Relaxed structures: P2/c ScNbO4(110) on F-43m AlSb(110)

3 cells of ScNbO4(110) on 4 of AlSb(110), with [1-11] along [1-10]; the film is strained by −1.0% and −4.5% in the plane and +3.3% along its normal. The learned potential PET-MAD placed the film on the substrate, for up to three pairs of terminations. DFT then relaxed up to 6 Å on each side of the interface, with the rest of the substrate held and the rest of the film rigid, and the same atoms of each slab alone.

The interface (44 Al, 30 Nb, 120 O, 44 Sb and 30 Sc atoms), relaxed in r2SCAN+rVV10:
268
Lattice="8.7189 0 0 0 12.3304 0 0 0 56" pbc="T T F"
Sb 2.175 1.735 6.645
Sb 6.535 1.735 6.645
Sb 2.175 7.9 6.645
Sb 6.535 7.9 6.645
Al 4.353 0.486 7.455
Al 8.712 0.486 7.455
Al 4.353 6.652 7.455
Al 8.712 6.652 7.455
Al 2.182 3.056 8.973
Al 6.542 3.056 8.973
Al 2.182 9.221 8.973
Al 6.542 9.221 8.973
Sb 0.002 4.606 9.112
Sb 4.361 4.606 9.112
Sb 0.002 10.772 9.112
Sb 4.361 10.772 9.112
Sb 2.181 1.57 11.226
Sb 6.541 1.57 11.226
Sb 2.181 7.736 11.226
Sb 6.541 7.736 11.226
Al 4.359 0.02 11.271
Al 8.718 0.02 11.271
Al 4.359 6.186 11.271
Al 8.718 6.186 11.271
Al 2.18 3.083 13.428
Al 6.539 3.083 13.428
Sb 0 4.624 13.428
Sb 4.359 4.624 13.428
Al 2.18 9.248 13.428
Al 6.539 9.248 13.428
Sb 0 10.789 13.428
Sb 4.359 10.789 13.428
Al 0 0 15.608
Al 4.359 0 15.608
Sb 2.18 1.541 15.608
Sb 6.539 1.541 15.608
Al 0 6.165 15.608
Al 4.359 6.165 15.608
Sb 2.18 7.707 15.608
Sb 6.539 7.707 15.608
Al 2.18 3.083 17.788
Al 6.539 3.083 17.788
Sb 0 4.624 17.788
Sb 4.359 4.624 17.788
Al 2.18 9.248 17.788
Al 6.539 9.248 17.788
Sb 0 10.789 17.788
Sb 4.359 10.789 17.788
Al 0 0 19.967
Al 4.359 0 19.967
Sb 2.18 1.541 19.967
Sb 6.539 1.541 19.967
Al 0 6.165 19.967
Al 4.359 6.165 19.967
Sb 2.18 7.707 19.967
Sb 6.539 7.707 19.967
Al 2.18 3.083 22.147
Al 6.539 3.083 22.147
Sb 0 4.624 22.147
Sb 4.359 4.624 22.147
Al 2.18 9.248 22.147
Al 6.539 9.248 22.147
Sb 0 10.789 22.147
Sb 4.359 10.789 22.147
Al 4.384 0.082 24.25
Al 8.704 0.093 24.256
Sb 2.148 7.624 24.273
Sb 6.527 7.642 24.294
Sb 2.19 1.599 24.359
Sb 6.541 1.652 24.387
Al 4.345 6.102 24.399
Al 8.696 6.082 24.386
Al 2.076 9.303 26.301
Sb 4.327 10.678 26.268
Al 6.563 9.24 26.407
Sb 8.653 10.848 26.357
Al 2.209 3.063 26.622
Al 6.53 3.137 26.664
Sb 0.045 4.64 26.681
Sb 4.34 4.674 26.711
Al 4.146 0.257 27.993
Al 0.233 6.508 28.636
Sb 6.679 7.852 28.629
Al 8.626 12.283 28.58
Sb 6.343 1.444 28.729
Al 4.37 6.581 28.654
Sb 2.252 8.214 28.68
Sb 2.035 1.531 28.834
O 8.717 11.128 29.901
O 0.609 5.947 30.297
O 4.206 6.459 30.513
O 7.618 2.919 31.086
Nb 2.385 6.425 31.151
O 6.241 10.039 31.229
O 4.053 2.681 31.334
Sc 5.48 8.145 31.308
Nb 8.039 10.233 31.364
Nb 5.947 2.287 31.618
Sc 8.604 4.558 31.627
Sc 3.152 0.918 31.683
O 2.252 4.668 31.667
O 6.691 5.316 31.741
O 8.662 8.54 31.706
O 5.391 0.5 31.811
O 1.082 0.865 31.809
O 3.734 8.965 31.854
O 2.123 7.078 32.846
O 8.086 11.257 32.969
O 3.306 11.654 33.001
O 0.505 3.373 33.149
O 6.203 7.547 33.073
O 5.475 3.412 33.17
Sc 3.402 3.766 33.188
Nb 0.448 1.496 33.367
O 7.213 1.477 33.446
Nb 3.355 9.791 33.447
Nb 6.214 5.563 33.487
Sc 6.171 11.897 33.487
O 2.69 1.836 33.585
O 4.313 5.623 33.557
O 8.446 5.817 33.568
Sc 0.319 7.797 33.554
O 1.504 9.575 33.768
O 5.378 10.107 33.871
O 1.102 0.196 34.679
O 4.976 0.747 34.715
O 2.118 4.745 34.677
O 3.928 8.346 34.719
O 7.816 8.965 34.74
O 6.963 4.34 34.847
Nb 3.145 0.425 35.014
Sc 6.121 2.511 35.015
Nb 0.293 4.475 35.034
Sc 3.138 6.518 34.97
Nb 5.974 8.6 35.004
Sc 0.261 10.687 34.97
O 6.092 6.719 35.427
O 0.257 2.607 35.465
O 1.277 7.334 35.525
O 3.207 10.912 35.457
O 7.148 11.571 35.503
O 4.26 3.272 35.551
O 2.748 1.076 36.706
O 8.56 5.186 36.706
O 5.654 9.296 36.706
O 6.665 1.691 36.8
O 3.759 5.801 36.8
O 0.853 9.911 36.8
Nb 3.878 3.936 37.233
Nb 0.971 8.046 37.233
Nb 6.784 12.156 37.233
Sc 0.913 1.925 37.273
Sc 6.726 6.035 37.273
Sc 3.82 10.145 37.273
O 2.041 3.657 37.538
O 7.853 7.767 37.538
O 4.947 11.877 37.538
O 0.094 0.116 37.582
O 5.907 4.226 37.582
O 3 8.336 37.582
O 4.477 2.457 38.451
O 8.342 3.027 38.487
O 1.571 6.567 38.451
O 5.435 7.137 38.487
O 7.384 10.678 38.451
O 2.529 11.248 38.487
Sc 3.659 0.648 38.757
Nb 6.504 2.749 38.799
Sc 0.752 4.758 38.757
Nb 3.598 6.86 38.799
Sc 6.565 8.868 38.757
Nb 0.692 10.97 38.799
O 6.618 0.882 39.23
O 3.712 4.992 39.23
O 0.805 9.102 39.23
O 1.824 1.501 39.327
O 7.637 5.611 39.327
O 4.73 9.721 39.327
O 6.157 3.419 40.498
O 3.251 7.529 40.498
O 0.344 11.639 40.498
O 1.356 4.034 40.593
O 7.169 8.144 40.593
O 4.262 12.254 40.593
Nb 1.474 2.168 41.026
Nb 7.287 6.279 41.026
Nb 4.381 10.389 41.026
Sc 7.229 0.157 41.066
Sc 4.323 4.268 41.066
Sc 1.416 8.378 41.066
O 8.356 1.889 41.33
O 5.45 6 41.33
O 2.544 10.11 41.33
O 3.503 2.459 41.375
O 0.597 6.569 41.375
O 6.41 10.679 41.375
O 2.074 0.69 42.243
O 7.887 4.8 42.243
O 4.98 8.911 42.243
O 5.939 1.26 42.28
O 3.032 5.37 42.28
O 0.126 9.48 42.28
Sc 7.068 2.991 42.549
Sc 4.162 7.101 42.549
Sc 1.255 11.211 42.549
Nb 4.101 0.982 42.592
Nb 1.195 5.093 42.592
Nb 7.007 9.203 42.592
O 1.308 3.225 43.022
O 7.121 7.335 43.022
O 4.215 11.445 43.022
O 5.233 3.844 43.119
O 2.327 7.954 43.119
O 8.14 12.064 43.119
O 3.701 1.682 44.272
O 0.794 5.792 44.272
O 6.607 9.902 44.272
O 7.66 2.258 44.387
O 4.754 6.369 44.387
O 1.848 10.479 44.387
Nb 7.768 0.393 44.81
Nb 4.862 4.503 44.81
Nb 1.956 8.613 44.81
Sc 1.873 2.523 44.875
Sc 7.686 6.633 44.875
Sc 4.78 10.743 44.875
O 5.925 0.18 45.112
O 3.019 4.29 45.112
O 0.113 8.4 45.112
O 1.078 0.705 45.195
O 6.891 4.815 45.195
O 3.985 8.925 45.195
O 5.46 3.01 45.999
O 0.559 3.612 46.046
O 2.554 7.12 45.999
O 6.372 7.722 46.046
O 8.366 11.23 45.999
O 3.465 11.832 46.046
Sc 4.52 1.263 46.277
Sc 1.614 5.373 46.277
Sc 7.426 9.483 46.277
Nb 7.455 3.269 46.374
Nb 4.548 7.38 46.374
Nb 1.642 11.49 46.374
O 7.678 1.412 46.888
O 2.814 2.27 46.896
O 4.772 5.522 46.888
O 8.626 6.38 46.896
O 1.866 9.633 46.888
O 5.72 10.49 46.896
O 7.125 3.84 48.08
O 4.219 7.95 48.08
O 1.313 12.06 48.08
O 4.822 0.687 48.174
O 1.916 4.797 48.174
O 7.728 8.907 48.174
Nb 2.544 3.135 48.546
Nb 8.357 7.245 48.546
Nb 5.45 11.356 48.546
Sc 8.506 0.83 48.647
Sc 5.6 4.94 48.647
Sc 2.693 9.05 48.647
O 1.129 2.205 49.349
O 4.189 3.642 49.316
O 6.941 6.315 49.349
O 1.283 7.752 49.316
O 4.035 10.425 49.349
O 7.095 11.862 49.316

The strained slab of P2/c ScNbO4(110) alone (30 Nb, 120 O and 30 Sc atoms), relaxed in r2SCAN+rVV10:
180
Lattice="8.7189 0 0 0 12.3304 0 0 0 32" pbc="T T F"
O 6.829 2.76 6.547
O 3.923 6.87 6.548
O 1.017 10.98 6.548
O 3.767 1.334 6.593
O 0.861 5.444 6.593
O 6.673 9.554 6.593
Sc 2.371 0.012 7.245
Sc 8.183 4.122 7.245
Sc 5.278 8.231 7.245
Nb 5.411 1.838 7.354
Nb 2.505 5.948 7.355
Nb 8.317 10.058 7.355
O 6.027 0.179 7.754
O 0.86 1.121 7.846
O 3.12 4.289 7.754
O 6.673 5.232 7.846
O 0.214 8.399 7.754
O 3.767 9.341 7.846
O 5.152 2.696 9.009
O 0.261 3.553 9.031
O 2.245 6.806 9.009
O 6.074 7.663 9.031
O 8.058 10.916 9.009
O 3.167 11.773 9.03
Nb 0.512 1.689 9.553
Sc 3.454 3.701 9.638
Nb 6.324 5.799 9.554
Sc 0.547 7.811 9.638
Nb 3.418 9.909 9.553
Sc 6.36 11.921 9.638
O 7.403 1.352 9.868
O 2.505 1.964 9.927
O 4.497 5.462 9.868
O 8.318 6.074 9.928
O 1.591 9.572 9.868
O 5.412 10.184 9.928
O 1.065 0.151 10.732
O 6.878 4.261 10.732
O 3.972 8.371 10.732
O 4.951 0.669 10.803
O 2.045 4.779 10.803
O 7.857 8.889 10.803
Sc 6.096 2.439 11.038
Sc 3.19 6.549 11.038
Sc 0.284 10.659 11.038
Nb 3.104 0.467 11.094
Nb 0.198 4.577 11.094
Nb 6.011 8.688 11.094
O 0.304 2.705 11.523
O 6.116 6.815 11.523
O 3.21 10.925 11.523
O 4.271 3.278 11.641
O 1.365 7.389 11.641
O 7.178 11.499 11.641
O 2.736 1.118 12.795
O 8.548 5.228 12.795
O 5.642 9.338 12.795
O 6.654 1.732 12.89
O 3.747 5.843 12.89
O 0.841 9.953 12.89
Nb 3.866 3.977 13.322
Nb 0.959 8.087 13.322
Nb 6.772 12.197 13.322
Sc 0.901 1.966 13.362
Sc 6.714 6.076 13.362
Sc 3.808 10.187 13.362
O 2.029 3.698 13.627
O 7.841 7.808 13.627
O 4.935 11.919 13.627
O 0.082 0.158 13.672
O 5.895 4.268 13.672
O 2.988 8.378 13.672
O 4.465 2.499 14.54
O 1.559 6.609 14.54
O 7.372 10.719 14.54
O 8.33 3.069 14.576
O 5.423 7.179 14.576
O 2.517 11.289 14.576
Sc 3.647 0.69 14.846
Sc 0.74 4.8 14.846
Sc 6.553 8.91 14.846
Nb 6.492 2.791 14.889
Nb 3.586 6.901 14.889
Nb 0.68 11.011 14.889
O 6.606 0.923 15.319
O 3.699 5.034 15.319
O 0.793 9.144 15.319
O 1.812 1.542 15.416
O 7.625 5.652 15.416
O 4.718 9.763 15.416
O 6.145 3.461 16.588
O 3.239 7.571 16.588
O 0.332 11.681 16.588
O 1.344 4.076 16.682
O 7.157 8.186 16.682
O 4.25 12.296 16.682
Nb 1.462 2.21 17.115
Nb 7.275 6.32 17.115
Nb 4.369 10.431 17.115
Sc 7.217 0.199 17.155
Sc 4.311 4.309 17.155
Sc 1.404 8.419 17.155
O 8.344 1.931 17.42
O 5.438 6.041 17.42
O 2.532 10.152 17.42
O 3.491 2.501 17.464
O 0.585 6.611 17.464
O 6.398 10.721 17.464
O 2.062 0.732 18.333
O 7.875 4.842 18.333
O 4.968 8.952 18.333
O 5.926 1.302 18.369
O 3.02 5.412 18.369
O 0.114 9.522 18.369
Sc 7.056 3.033 18.639
Sc 4.15 7.143 18.639
Sc 1.243 11.253 18.639
Nb 4.089 1.024 18.681
Nb 1.183 5.134 18.681
Nb 6.995 9.244 18.681
O 1.296 3.266 19.112
O 7.109 7.376 19.112
O 4.203 11.487 19.112
O 5.221 3.885 19.209
O 2.315 7.995 19.209
O 8.128 12.106 19.209
O 3.689 1.724 20.361
O 0.782 5.834 20.361
O 6.595 9.944 20.361
O 7.649 2.3 20.477
O 4.742 6.41 20.477
O 1.836 10.521 20.477
Nb 7.756 0.434 20.899
Nb 4.85 4.545 20.899
Nb 1.944 8.655 20.899
Sc 1.861 2.564 20.964
Sc 7.674 6.674 20.964
Sc 4.768 10.785 20.964
O 5.913 0.222 21.201
O 3.007 4.332 21.201
O 0.101 8.442 21.201
O 1.066 0.747 21.284
O 6.879 4.857 21.284
O 3.973 8.967 21.284
O 5.448 3.052 22.089
O 0.547 3.653 22.136
O 2.542 7.162 22.089
O 6.36 7.763 22.136
O 8.354 11.272 22.089
O 3.453 11.873 22.136
Sc 4.508 1.305 22.366
Sc 1.602 5.415 22.366
Sc 7.415 9.525 22.366
Nb 7.443 3.311 22.463
Nb 4.536 7.421 22.463
Nb 1.63 11.531 22.463
O 7.666 1.454 22.977
O 2.802 2.312 22.985
O 4.76 5.564 22.977
O 8.614 6.422 22.985
O 1.854 9.674 22.977
O 5.708 10.532 22.985
O 7.113 3.882 24.17
O 4.207 7.992 24.17
O 1.301 12.102 24.17
O 4.81 0.728 24.263
O 1.904 4.839 24.263
O 7.716 8.949 24.263
Nb 2.532 3.177 24.635
Nb 8.345 7.287 24.635
Nb 5.439 11.397 24.635
Sc 8.494 0.871 24.736
Sc 5.588 4.982 24.736
Sc 2.681 9.092 24.736
O 1.117 2.247 25.439
O 4.177 3.684 25.406
O 6.929 6.357 25.439
O 1.271 7.794 25.406
O 4.023 10.467 25.439
O 7.083 11.904 25.406
